Relaxed crystal structures

Li2BaTiTe4 (I-42m), relaxed in r2SCAN:
{"group": "I-42m", "cell": {"a": 7.675, "c": 8.983}, "sites": [["Ba", "2a", 0, 0, 0], ["Ti", "2b", 0, 0, 0.5], ["Li", "4d", 0, 0.5, 0.25], ["Te", "8i", 0.1979, 0.1979, 0.3344]]}

BaAu2TiS4 (I222), relaxed in r2SCAN:
{"group": "I222", "cell": {"a": 7.985, "b": 6.128, "c": 8.245}, "sites": [["Ba", "2a", 0, 0, 0], ["Ti", "2c", 0, 0, 0.5], ["Au", "4j", 0, 0.5, 0.3287], ["S", "8k", 0.1729, 0.1936, 0.3303]]}

Tl2BaTiSe4 (I-42m), relaxed in r2SCAN:
{"group": "I-42m", "cell": {"a": 7.859, "c": 7.947}, "sites": [["Ba", "2a", 0, 0, 0], ["Ti", "2b", 0, 0, 0.5], ["Tl", "4c", 0, 0.5, 0], ["Se", "8i", 0.1784, 0.1784, 0.3302]]}

BaHgTiSe4 (Ama2), relaxed in r2SCAN:
{"group": "Ama2", "cell": {"a": 11.617, "b": 11.527, "c": 6.363}, "sites": [["Ba", "4a", 0, 0, 0], ["Ti", "4b", 0.25, 0.231, 0.5191], ["Hg", "4b", 0.25, 0.2534, 0.0236], ["Se", "8c", 0.0792, 0.2329, 0.3047], ["Se", "4b", 0.25, 0.4083, 0.7219], ["Se", "4b", 0.25, 0.0668, 0.7491]]}

BaHgTiSe4 (I-4), relaxed in r2SCAN:
{"group": "I-4", "cell": {"a": 7.15, "c": 8.448}, "sites": [["Ba", "2a", 0, 0, 0], ["Ti", "2b", 0, 0, 0.5], ["Hg", "2c", 0, 0.5, 0.25], ["Se", "8g", 0.1956, 0.1926, 0.3369]]}

BaCdTiSe4 (I-4), relaxed in r2SCAN:
{"group": "I-4", "cell": {"a": 7.149, "c": 8.448}, "sites": [["Ba", "2a", 0, 0, 0], ["Ti", "2b", 0, 0, 0.5], ["Cd", "2c", 0, 0.5, 0.25], ["Se", "8g", 0.1933, 0.1955, 0.3378]]}

BaTiO2S (P4mm), relaxed in r2SCAN:
{"group": "P4mm", "cell": {"a": 3.851, "c": 6.129}, "sites": [["Ba", "1a", 0, 0, 0], ["Ti", "1b", 0.5, 0.5, 0.382], ["S", "1b", 0.5, 0.5, 0.7491], ["O", "2c", 0.5, 0, 0.3001]]}

Li2BaTiSe4 (I-42m), relaxed in r2SCAN:
{"group": "I-42m", "cell": {"a": 7.042, "c": 8.496}, "sites": [["Ba", "2a", 0, 0, 0], ["Ti", "2b", 0, 0, 0.5], ["Li", "4d", 0, 0.5, 0.25], ["Se", "8i", 0.1956, 0.1956, 0.3366]]}
